Relaxed surfaces of CaSiO3 (C2/c)

Miller indices refer to the conventional cell with roughly a = 12.0 Å, b = 6.9 Å, c = 10.6 Å, beta = 111.3°. A slab's termination, or an adsorbate's site, needn't be the most stable one. Unless it was free, the lattice is the bulk crystal's, which may come from another functional.

A (10-1) slab (18 Ca, 54 O and 18 Si atoms), relaxed in r2SCAN+rVV10:
90
Lattice="6.8096 0 0 0 12.6071 0 0 0 29.2796" pbc="T T F"
O 5.878 4.969 7.635
O 4.336 11.272 7.635
Ca 5.271 0.414 8.685
Ca 4.943 6.718 8.685
Si 6.393 4.035 8.783
Si 3.822 10.339 8.783
O 1.24 4.044 9.008
O 2.165 10.347 9.008
O 6.034 2.497 9.068
O 4.181 8.8 9.068
O 2.926 6.153 9.272
O 0.479 12.457 9.272
Si 2.247 4.907 9.986
Si 1.157 11.21 9.986
Ca 1.556 1.822 10.11
Ca 1.849 8.125 10.11
O 5.808 4.798 10.192
O 4.406 11.101 10.192
O 4.054 1.001 10.76
O 2.996 3.761 10.81
O 6.161 7.304 10.76
O 0.409 10.065 10.81
O 1.313 5.68 11.14
O 2.091 11.983 11.14
Si 6.486 5.826 11.287
Si 3.728 12.129 11.287
Ca 4.965 2.984 11.514
Ca 5.249 9.287 11.514
O 0.581 2.235 12.06
O 2.824 8.539 12.06
O 6.16 5.185 12.708
O 4.054 11.489 12.708
Ca 1.722 4.355 13.156
Ca 1.683 10.659 13.156
Si 0.279 1.466 13.429
Si 3.126 7.769 13.429
O 5.44 1.551 13.619
O 4.774 7.855 13.619
O 3.735 3.488 13.718
O 6.48 9.792 13.718
O 2.723 6.284 13.802
O 0.682 12.587 13.802
O 0.924 2.406 14.64
Si 4.437 2.406 14.64
Ca 5.107 5.558 14.64
O 2.48 8.709 14.64
Si 5.778 8.709 14.64
Ca 5.107 11.861 14.64
O 0.682 4.832 15.477
O 2.723 11.135 15.477
O 3.735 1.323 15.561
O 6.48 7.627 15.561
O 5.44 3.261 15.661
O 4.774 9.564 15.661
Si 0.279 3.346 15.85
Si 3.126 9.649 15.85
Ca 1.722 0.456 16.124
Ca 1.683 6.76 16.124
O 4.054 5.93 16.572
O 6.16 12.233 16.572
O 0.581 2.576 17.219
O 2.824 8.88 17.219
Ca 4.965 1.828 17.766
Ca 5.249 8.131 17.766
Si 3.728 5.29 17.993
Si 6.486 11.593 17.993
O 2.091 5.436 18.14
O 1.313 11.739 18.14
O 2.996 1.05 18.469
O 4.054 3.811 18.519
O 0.409 7.354 18.469
O 6.161 10.114 18.519
O 5.808 0.014 19.087
O 4.406 6.317 19.087
Ca 1.556 2.99 19.17
Ca 1.849 9.293 19.17
Si 1.157 6.208 19.293
Si 2.247 12.512 19.293
O 0.479 4.962 20.008
O 2.926 11.265 20.008
O 6.034 2.315 20.211
O 4.181 8.618 20.211
O 1.24 0.768 20.272
O 2.165 7.071 20.272
Si 6.393 0.776 20.496
Si 3.822 7.08 20.496
Ca 5.271 4.397 20.595
Ca 4.943 10.701 20.595
O 4.336 6.146 21.645
O 5.878 12.45 21.645

A (11-1) slab (12 Ca, 36 O and 12 Si atoms), relaxed in r2SCAN+rVV10:
60
Lattice="6.7894 0 0 0.0902 10.5644 0 0 0 27.6208" pbc="T T F"
O 0.558 6.073 7.969
O 1.208 8.759 8.004
Ca 5.364 5.335 8.341
Si 1.407 7.285 8.55
O 3.038 6.927 8.807
Ca 6.668 9.71 9.449
O 5.919 3.593 9.504
O 4.595 8.978 9.709
Si 4.004 7.525 10.017
O 0.832 7.401 10.17
O 4.994 6.312 10.369
O 5.78 0.959 10.481
Si 5.42 2.516 10.549
O 3.769 2.516 10.747
Ca 3.435 0.025 11.105
Ca 0.074 5.335 11.305
O 3.107 7.797 11.396
Si 1.48 8.058 11.526
O 1.24 9.649 11.474
O 2.084 4.438 11.641
O 6.059 2.993 12.02
Si 2.774 3.051 11.965
O 2.04 1.715 12.446
O 1.012 7.113 12.713
Ca 0.085 0.715 12.83
Ca 3.43 5.992 12.947
O 4.48 10.362 13.082
O 3.775 3.418 13.263
Si 5.412 3.532 13.443
O 5.747 5.092 13.481
O 4.507 7.696 14.139
Si 4.842 9.257 14.178
O 6.479 9.371 14.358
O 5.774 2.426 14.539
Ca 6.824 6.797 14.674
Ca 3.29 1.509 14.791
O 2.453 5.675 14.908
O 1.335 0.509 15.175
O 4.195 9.796 15.601
Si 0.691 9.737 15.656
O 1.381 8.35 15.98
O 2.225 3.14 16.147
Si 1.985 4.73 16.094
O 0.358 4.992 16.225
Ca 3.391 7.454 16.315
Ca 6.729 2.199 16.516
O 6.485 10.273 16.874
O 4.384 1.264 17.14
Si 4.835 10.272 17.072
O 5.26 6.476 17.252
O 2.633 5.388 17.451
Si 6.25 5.263 17.603
O 5.659 3.81 17.912
O 4.336 9.195 18.116
Ca 3.586 3.078 18.172
O 0.427 5.862 18.813
Si 2.058 5.503 19.071
Ca 4.89 7.453 19.28
O 2.257 4.029 19.617
O 2.907 6.715 19.651

A (10-1) slab (30 Ca, 90 O and 30 Si atoms), relaxed in r2SCAN+rVV10 with the first 54 atoms held:
150
Lattice="6.8096 0 0 0 12.6071 0 0 0 38.396" pbc="T T F"
O 3.778 1.28 15.508
O 0.692 4.826 15.478
O 6.436 7.584 15.508
O 2.713 11.13 15.478
O 5.484 3.228 15.682
O 4.73 9.531 15.682
Si 0.324 3.332 15.86
Si 3.081 9.635 15.86
Ca 1.756 0.472 16.123
Ca 1.649 6.775 16.123
O 4.055 5.97 16.626
O 6.159 12.273 16.626
O 0.65 2.547 17.211
O 2.755 8.85 17.211
Ca 5.054 1.741 17.715
Ca 5.16 8.045 17.715
Si 3.728 5.185 17.977
Si 6.486 11.488 17.977
O 2.079 5.289 18.156
O 1.326 11.593 18.156
O 3.031 0.933 18.33
O 0.374 7.236 18.33
O 4.096 3.69 18.359
O 6.118 9.994 18.359
Ca 1.702 2.959 19.198
Si 1.076 6.111 19.198
O 4.378 6.111 19.198
Ca 1.702 9.263 19.198
Si 2.329 12.414 19.198
O 5.836 12.414 19.198
O 6.118 2.228 20.037
O 4.096 8.531 20.037
O 0.374 4.985 20.066
O 3.031 11.289 20.066
O 1.326 0.629 20.24
O 2.079 6.933 20.24
Si 6.486 0.733 20.419
Si 3.728 7.037 20.419
Ca 5.16 4.177 20.681
Ca 5.054 10.48 20.681
O 2.755 3.371 21.185
O 0.65 9.675 21.185
O 4.055 6.252 21.77
O 6.159 12.555 21.77
Ca 1.649 5.446 22.273
Ca 1.756 11.75 22.273
Si 3.081 2.586 22.536
Si 0.324 8.89 22.536
O 4.73 2.69 22.714
O 5.484 8.994 22.714
O 2.713 1.092 22.918
O 6.436 4.638 22.888
O 0.692 7.395 22.918
O 3.778 10.941 22.888
O 5.888 4.979 7.647
O 4.326 11.282 7.647
Ca 5.273 0.418 8.695
Ca 4.941 6.721 8.695
Si 6.397 4.041 8.796
Si 3.817 10.344 8.796
O 1.245 4.04 9.022
O 2.16 10.344 9.022
O 6.025 2.505 9.078
O 4.189 8.809 9.078
O 2.92 6.16 9.276
O 0.485 12.464 9.276
Si 2.253 4.91 9.996
Si 1.152 11.213 9.996
Ca 1.586 1.821 10.108
Ca 1.819 8.125 10.108
O 5.814 4.805 10.204
O 4.4 11.108 10.204
O 4.04 1.007 10.764
O 3.013 3.771 10.817
O 6.175 7.311 10.764
O 0.391 10.075 10.817
O 1.319 5.677 11.152
O 2.086 11.98 11.152
Si 6.492 5.832 11.299
Si 3.722 12.135 11.299
Ca 4.981 2.983 11.51
Ca 5.233 9.287 11.51
O 0.624 2.233 12.054
O 2.781 8.536 12.054
O 6.162 5.199 12.722
O 4.052 11.503 12.722
Ca 1.737 4.355 13.166
Ca 1.667 10.658 13.166
Si 0.306 1.471 13.423
Si 3.099 7.775 13.423
O 5.468 1.584 13.585
O 4.746 7.887 13.585
O 3.76 3.517 13.757
O 2.725 6.286 13.817
O 6.454 9.821 13.757
O 0.68 12.59 13.817
O 0.962 2.41 14.628
Si 4.474 2.408 14.637
O 2.443 8.714 14.628
Si 5.74 8.712 14.637
Ca 5.108 5.558 14.655
Ca 5.107 11.862 14.655
Ca 5.107 0.36 23.741
Ca 5.108 6.663 23.741
O 2.443 3.508 23.768
Si 5.74 3.51 23.759
O 0.962 9.812 23.768
Si 4.474 9.813 23.759
O 6.454 2.401 24.639
O 2.725 5.935 24.579
O 3.76 8.704 24.639
O 0.68 12.239 24.579
O 4.746 4.334 24.81
O 5.468 10.638 24.81
Si 3.099 4.447 24.973
Si 0.306 10.75 24.973
Ca 1.667 1.563 25.23
Ca 1.737 7.867 25.23
O 4.052 0.719 25.674
O 6.162 7.022 25.674
O 2.781 3.685 26.342
O 0.624 9.989 26.342
Ca 5.233 2.935 26.886
Ca 4.981 9.238 26.886
Si 3.722 0.086 27.097
Si 6.492 6.39 27.097
O 2.086 0.241 27.244
O 1.319 6.545 27.244
O 0.391 2.147 27.579
O 6.175 4.911 27.632
O 3.013 8.45 27.579
O 4.04 11.214 27.632
O 4.4 1.113 28.192
O 5.814 7.417 28.192
Ca 1.819 4.097 28.288
Ca 1.586 10.4 28.288
Si 1.152 1.008 28.4
Si 2.253 7.312 28.4
O 2.92 6.062 29.12
O 0.485 12.365 29.12
O 4.189 3.413 29.318
O 6.025 9.717 29.318
O 2.16 1.878 29.374
O 1.245 8.181 29.374
Si 3.817 1.877 29.6
Si 6.397 8.181 29.6
Ca 4.941 5.5 29.701
Ca 5.273 11.804 29.701
O 4.326 0.939 30.749
O 5.888 7.243 30.749
